Relaxed crystal structures

Ca5La2O8 (Immm), relaxed in r2SCAN:
{"group": "Immm", "cell": {"a": 6.849, "b": 7.038, "c": 9.922}, "sites": [["La", "2c", 0.5, 0.5, 0], ["La", "2b", 0, 0.5, 0.5], ["Ca", "2d", 0.5, 0, 0.5], ["Ca", "8k", 0.25, 0.25, 0.25], ["O", "8n", 0.2611, 0.2583, 0], ["O", "4i", 0, 0, 0.263], ["O", "4j", 0.5, 0, 0.2508]]}

La4Mn3O12 (Cmce), relaxed in r2SCAN:
{"group": "Cmce", "cell": {"a": 10.816, "b": 10.986, "c": 7.667}, "sites": [["La", "8e", 0.25, 0.0046, 0.25], ["La", "8f", 0, 0.2499, 0.7581], ["Mn", "4a", 0, 0, 0], ["Mn", "8c", 0.25, 0.25, 0], ["O", "8e", 0.25, 0.2846, 0.25], ["O", "8f", 0, 0.0322, 0.7692], ["O", "16g", 0.1248, 0.1254, 0.0353], ["O", "16g", 0.1334, 0.1349, 0.4632]]}

La4Mn3O12 (C2/m), relaxed in r2SCAN:
{"group": "C2/m", "cell": {"a": 9.45, "b": 5.371, "c": 9.432, "beta": 108.78}, "sites": [["La", "4i", 0.1327, 0, 0.3953], ["La", "4i", 0.3809, 0, 0.1448], ["Mn", "2a", 0, 0, 0], ["Mn", "4i", 0.2515, 0, 0.7541], ["O", "4i", 0.0827, 0, 0.8418], ["O", "4i", 0.3889, 0, 0.659], ["O", "8j", 0.1397, 0.249, 0.0974], ["O", "8j", 0.1493, 0.2405, 0.6284]]}

La4Ti3O12 (P21/c), relaxed in r2SCAN:
{"group": "P2_1/a", "cell": {"a": 9.607, "b": 5.663, "c": 9.694, "beta": 108.18}, "sites": [["La", "4e", 0.1268, 0.076, 0.391], ["La", "4e", 0.3707, -0.0282, 0.1301], ["Ti", "2a", 0, 0, 0], ["Ti", "4e", 0.2539, 0.0211, 0.7465], ["O", "4e", 0.0853, 0.0205, 0.8387], ["O", "4e", 0.4156, -0.0241, 0.6846], ["O", "4e", 0.1567, 0.2129, 0.1122], ["O", "4e", 0.1243, 0.7206, 0.0756], ["O", "4e", 0.1951, 0.2962, 0.6471], ["O", "4e", 0.1387, 0.8289, 0.5998]]}

La4Ti3O12 (P21/c), relaxed in r2SCANh:
{"group": "P2_1/a", "cell": {"a": 9.593, "b": 5.646, "c": 9.674, "beta": 108.21}, "sites": [["La", "4e", 0.127, 0.075, 0.3913], ["La", "4e", 0.3709, -0.0274, 0.1307], ["Ti", "2a", 0, 0, 0], ["Ti", "4e", 0.2542, 0.0206, 0.7469], ["O", "4e", 0.0852, 0.0202, 0.8392], ["O", "4e", 0.4149, -0.0236, 0.6842], ["O", "4e", 0.1563, 0.2136, 0.112], ["O", "4e", 0.1244, 0.7211, 0.0758], ["O", "4e", 0.1947, 0.2953, 0.6472], ["O", "4e", 0.1389, 0.8282, 0.6007]]}

La4Mn3O12 (P21/c), relaxed in r2SCAN:
{"group": "P2_1/a", "cell": {"a": 9.456, "b": 5.381, "c": 9.433, "beta": 108.86}, "sites": [["La", "4e", 0.1329, 0.0188, 0.3952], ["La", "4e", 0.3811, -0.0074, 0.1447], ["Mn", "2a", 0, 0, 0], ["Mn", "4e", 0.2516, 0.0018, 0.7542], ["O", "4e", 0.0836, 0.0042, 0.8425], ["O", "4e", 0.3887, -0.0053, 0.6589], ["O", "4e", 0.1461, 0.2341, 0.1056], ["O", "4e", 0.1319, 0.7364, 0.0906], ["O", "4e", 0.1576, 0.2543, 0.6346], ["O", "4e", 0.1418, 0.7745, 0.6228]]}

La4Ti3O12 (P-1), relaxed in r2SCAN:
{"group": "P-1", "cell": {"a": 9.695, "b": 5.541, "c": 9.766, "alpha": 89.25, "beta": 107.91, "gamma": 90.89}, "sites": [["La", "2i", 0.0957, -0.0118, 0.3611], ["La", "2i", 0.6622, 0.4788, 0.413], ["La", "2i", 0.3966, 0.0122, 0.1642], ["La", "2i", 0.8601, 0.4962, 0.116], ["Ti", "1a", 0, 0, 0], ["Ti", "1e", 0.5, 0.5, 0], ["Ti", "2i", 0.2493, 0.5013, 0.2483], ["Ti", "2i", 0.7438, -0.0193, 0.2543], ["O", "2i", 0.1591, 0.2106, 0.1163], ["O", "2i", 0.0804, 0.7139, 0.1121], ["O", "2i", 0.8854, 0.0655, 0.1307], ["O", "2i", 0.6189, 0.7877, 0.0743], ["O", "2i", 0.6182, 0.2965, 0.1665], ["O", "2i", 0.3568, 0.5823, 0.0979], ["O", "2i", 0.3056, 0.7877, 0.3502], ["O", "2i", 0.4105, 0.3336, 0.353], ["O", "2i", 0.1329, 0.4097, 0.3597], ["O", "2i", 0.8574, 0.181, 0.4], ["O", "2i", 0.8587, 0.7169, 0.3194], ["O", "2i", 0.6137, 0.8939, 0.3474]]}

La4Ti3O12 (P-3), relaxed in r2SCAN:
{"group": "P-3", "cell": {"a": 5.581, "c": 17.759}, "sites": [["La", "2d", "2/3", "1/3", 0.0552], ["La", "2c", 0, 0, 0.1769], ["La", "2d", "1/3", "2/3", 0.3227], ["La", "2d", "2/3", "1/3", 0.452], ["Ti", "2d", "1/3", "2/3", 0.1259], ["Ti", "2d", "2/3", "1/3", 0.2562], ["Ti", "2c", 0, 0, 0.3881], ["O", "6g", 0.2543, 0.3541, 0.07], ["O", "6g", 0.4344, 0.0029, 0.1939], ["O", "6g", 0.8931, 0.6631, 0.3157], ["O", "6g", 0.1008, 0.3379, 0.4344]]}

La4Ti3O12 (P-1), relaxed in r2SCAN:
{"group": "P-1", "cell": {"a": 5.542, "b": 9.65, "c": 18.887, "alpha": 75.97, "beta": 81.6, "gamma": 89.39}, "sites": [["La", "2i", 0.001, 0.1678, 0.0443], ["La", "2i", 0.0873, 0.6132, 0.8023], ["La", "2i", 0.1516, 0.3237, 0.6784], ["La", "2i", 0.2313, 0.0784, 0.5412], ["La", "2i", 0.2849, 0.456, 0.4486], ["La", "2i", 0.3538, 0.1588, 0.3274], ["La", "2i", 0.4097, 0.9173, 0.1722], ["La", "2i", 0.4776, 0.6047, 0.0722], ["Ti", "2i", 0.0606, 0.2357, 0.8702], ["Ti", "2i", 0.12, 0.9685, 0.7446], ["Ti", "2i", 0.1818, 0.6968, 0.612], ["Ti", "2i", 0.3154, 0.8066, 0.388], ["Ti", "2i", 0.3815, 0.5349, 0.2579], ["Ti", "2i", 0.4636, 0.2612, 0.124], ["O", "2i", 0.0496, 0.683, 0.4296], ["O", "2i", 0.056, 0.6424, 0.0714], ["O", "2i", 0.0691, 0.458, 0.313], ["O", "2i", 0.0716, 0.8185, 0.6902], ["O", "2i", 0.0931, 0.2427, 0.4318], ["O", "2i", 0.1317, 0.9208, 0.0762], ["O", "2i", 0.1358, 0.1384, 0.1738], ["O", "2i", 0.1412, 0.9137, 0.3001], ["O", "2i", 0.1745, 0.118, 0.7931], ["O", "2i", 0.2023, 0.6832, 0.195], ["O", "2i", 0.2137, 0.952, 0.4346], ["O", "2i", 0.2588, 0.6262, 0.9086], ["O", "2i", 0.2672, 0.5476, 0.5675], ["O", "2i", 0.2942, 0.3639, 0.0506], ["O", "2i", 0.3045, 0.3933, 0.8011], ["O", "2i", 0.3229, 0.1838, 0.9228], ["O", "2i", 0.3487, 0.4042, 0.1912], ["O", "2i", 0.3719, 0.0617, 0.6642], ["O", "2i", 0.374, 0.8497, 0.7867], ["O", "2i", 0.4104, 0.6598, 0.3222], ["O", "2i", 0.4133, 0.8411, 0.5671], ["O", "2i", 0.4297, 0.8769, 0.9232], ["O", "2i", 0.4326, 0.6129, 0.6838], ["O", "2i", 0.4546, 0.288, 0.5567]]}

La4Ni3O12 (R-3), relaxed in r2SCAN:
{"group": "R-3", "cell": {"a": 5.393, "c": 26.151}, "sites": [["La", "6c", 0, 0, 0.1288], ["La", "6c", 0, 0, 0.3795], ["Ni", "3a", 0, 0, 0], ["Ni", "6c", 0, 0, 0.2508], ["O", "18f", 0.7894, 0.6738, 0.0405], ["O", "18f", 0.5346, 0.0222, 0.1222]]}

La4Ni3O12 (C2/m), relaxed in r2SCAN:
{"group": "C2/m", "cell": {"a": 9.308, "b": 5.312, "c": 9.401, "beta": 108.74}, "sites": [["La", "4i", 0.1324, 0, 0.3928], ["La", "4i", 0.383, 0, 0.1402], ["Ni", "2a", 0, 0, 0], ["Ni", "4i", 0.2504, 0, 0.7549], ["O", "4i", 0.0824, 0, 0.8422], ["O", "4i", 0.3796, 0, 0.6496], ["O", "8j", 0.1408, 0.2503, 0.0979], ["O", "8j", 0.1426, 0.2381, 0.6299]]}
